Trigonal PdSnCl6 from first principles

PdSnCl6 was derived from PdSnF6 (R-3; itself a constructed crystal) by replacing F by Cl.

Structure relaxed by PBEsol in a DFT program. Relaxed separately: the hybrid HSE06, the machine-learned potential PET-MAD-S 1.6 and r2SCAN.

Computing times, on virtual CPUs of a shared AMD EPYC server
Method | k-points | One run
PBEsol | 6×6×6 | 28 s on 1 CPU
r2SCAN | 6×6×6 | 24 s on 1 CPU
HSE06 | 6×6×6 | 42 s on 6 CPUs
PET-MAD-S 1.6 | n/a | under 1 s on 1 CPU
PBEsol+DMFT (w2dynamics) | 8×8×8 | not given
One run is the wall time to compute the 8-atom cell from scratch, at fixed geometry with those k-points, plus any analysis of its bands, orbitals and charges, which differs between methods. DMFT's k-points and times are for primitive cells, which can have fewer atoms, and one run covers its bands and all the iterations of its loop.

HSE06 tends to make a metal's bands too wide and its moments too large, so a GGA is often nearer to measurement. The density of states is a broadened average over interpolated bands, and can be 20% or more from the value at the Fermi level itself.

The crystal is trigonal (R-3). Its primitive cell in extended XYZ format, in Å:
8
Lattice="3.1133 1.7975 5.6485 -3.1133 1.7975 5.6485 0 -3.595 5.6485" pbc="T T T"
Cl -0.933 -1.845 7.044
Cl 0.933 1.845 9.902
Cl -1.131 1.73 7.044
Cl 1.131 -1.73 9.902
Cl 2.064 0.114 7.044
Cl -2.064 -0.114 9.902
Pd 0 0 0
Sn 0 0 8.473

At 0 K, PBEsol finds it unstable against strain.

Property | Method and value
Formation energy (eV/atom) | PBEsol gives −0.699, HSE06 gives −0.632, PET-MAD-S 1.6 gives −0.825, r2SCAN gives −0.807
Volume per atom (Å³) | PBEsol gives 23.71, HSE06 gives 24.99, PET-MAD-S 1.6 gives 23.52, r2SCAN gives 24.06
Density of states at E_F (states/eV per atom) | PBEsol gives 0.73, HSE06 gives 0.51, r2SCAN gives 0.86
Highest phonon at Γ (cm⁻¹) | PBEsol gives 260, HSE06 gives 257, PET-MAD-S 1.6 gives 271, r2SCAN gives 266

It has no band gap in PBEsol, and the states at the Fermi level are mainly Cl p and Pd d. It has none in HSE06 either. Dynamical mean-field theory (PBEsol+DMFT in w2dynamics; U = 5.2 eV and J = 0.7 eV on Pd d; a static U of 4 eV on Cl p) describes the paramagnet at 600 K. Such results depend on U and J, and a gap is typically 0.6 eV off. The paramagnet is an insulator, whose states are 38% Pd d just below the gap and 46% just above. It has a gap of about 0.3 eV and unscreened d moments of up to 1.2 μB.